Relaxed structures: VMoF6

In VMoF6, every F atom was replaced by Cl or Br. Each began in the structure of VMoF6, and the atoms and the lattice relaxed within its symmetry.

VMoF6 (R-3), spin-polarized, relaxed in r2SCAN (VASP):
{"group": "R-3", "cell": {"a": 5.093, "c": 13.961}, "sites": [["F", "18f", 0.0108, 0.6412, 0.7487], ["Mo", "3b", 0, 0, 0.5], ["V", "3a", 0, 0, 0]]}

VMoCl6 (R-3), spin-polarized, relaxed in PBEsol (GPAW):
{"group": "R-3", "cell": {"a": 5.975, "c": 16.285}, "sites": [["Cl", "18f", 0.0014, 0.6605, 0.7496], ["Mo", "3b", 0, 0, 0.5], ["V", "3a", 0, 0, 0]]}

VMoCl6 (R-3), spin-polarized, relaxed in r2SCAN (VASP):
{"group": "R-3", "cell": {"a": 6.072, "c": 16.51}, "sites": [["Cl", "18f", 0.0047, 0.345, 0.7495], ["Mo", "3b", 0, 0, 0.5], ["V", "3a", 0, 0, 0]]}

VMoBr6 (R-3), spin-polarized, relaxed in PBEsol (GPAW):
{"group": "R-3", "cell": {"a": 6.339, "c": 17.203}, "sites": [["Br", "18f", 0.0007, 0.6684, 0.0829], ["Mo", "3b", 0, 0, 0.5], ["V", "3a", 0, 0, 0]]}

VMoBr6 (R-3), spin-polarized, relaxed in r2SCAN (VASP):
{"group": "R-3", "cell": {"a": 6.461, "c": 17.51}, "sites": [["Br", "18f", 0.0036, 0.3413, 0.7496], ["Mo", "3b", 0, 0, 0.5], ["V", "3a", 0, 0, 0]]}
